Relaxed structures: I4/mmm In(110) on Pm-3n Mo3Si(100)

2 cells of In(110) on 1 of Mo3Si(100), with [001] along [010]; the film is strained by +4.4% and +3.5% in the plane and −6.0% along its normal. The learned potential PET-MAD placed the film on the substrate, for up to three pairs of terminations. DFT then relaxed up to 6 Å on each side of the interface, with the rest of the substrate held and the rest of the film rigid, and the same atoms of each slab alone.

The interface (In10Mo15Si5), relaxed in r2SCAN+rVV10:
30
Lattice="4.8845 0 0 0 4.8845 0 0 0 34.56" pbc="T T F"
Si 2.441 2.441 6.792
Mo 3.618 0 6.911
Mo 1.268 4.878 6.908
Mo 0 2.441 7.728
Si 0.002 0.002 9.156
Mo 2.443 1.226 9.167
Mo 2.443 3.661 9.166
Mo 0 2.442 10.296
Mo 1.221 0 11.546
Mo 3.663 0 11.546
Si 2.442 2.442 11.546
Mo 0 2.44 12.75
Mo 2.442 1.223 13.967
Mo 2.442 3.657 13.98
Si 0 4.879 13.989
Mo 4.884 2.444 15.225
Mo 1.249 0.008 16.379
Mo 3.635 0.009 16.381
Si 2.442 2.399 16.399
Mo 0 2.576 17.638
In 2.441 3.407 18.922
In 4.884 0.247 19.089
In 4.883 2.604 20.997
In 2.441 0.317 21.361
In 4.883 0.277 23.299
In 2.441 2.72 23.299
In 2.442 0.272 25.494
In 4.884 2.714 25.494
In 0 0.276 27.69
In 2.442 2.718 27.69

The strained slab of I4/mmm In(110) alone (In10), relaxed in r2SCAN+rVV10:
10
Lattice="4.8845 0 0 0 4.8845 0 0 0 22.4" pbc="T T F"
In 4.882 0.329 6.964
In 2.439 2.797 6.962
In 2.439 0.338 9.134
In 4.881 2.771 9.134
In 4.881 0.326 11.2
In 2.439 2.769 11.2
In 2.44 0.321 13.395
In 4.882 2.763 13.395
In 4.882 0.325 15.59
In 2.44 2.767 15.59

The interface (In10Mo15Si5), relaxed in r2SCAN+rVV10:
30
Lattice="4.8845 0 0 0 4.8845 0 0 0 35.84" pbc="T T F"
Mo 4.884 2.435 7.052
Si 0.001 0 8.065
Mo 2.445 1.223 8.232
Mo 2.444 3.66 8.228
Mo 0.002 2.442 9.369
Mo 1.216 0 10.602
Si 2.444 2.445 10.605
Mo 3.668 4.884 10.601
Mo 0.001 2.44 11.838
Si 0 0 13.035
Mo 2.442 1.221 13.035
Mo 2.442 3.663 13.035
Mo 0 2.443 14.329
Mo 1.226 0 15.436
Mo 3.66 0 15.435
Si 2.448 2.443 15.452
Mo 0.008 2.443 16.846
Si 0.008 0.001 17.741
Mo 2.457 1.214 17.816
Mo 2.458 3.671 17.816
In 4.693 2.443 19.75
In 2.062 0.005 20.421
In 4.347 0.025 22.314
In 1.777 2.459 22.297
In 1.737 0.029 24.495
In 4.179 2.471 24.495
In 4.18 0.024 26.69
In 1.738 2.466 26.69
In 1.738 0.028 28.886
In 4.18 2.47 28.886
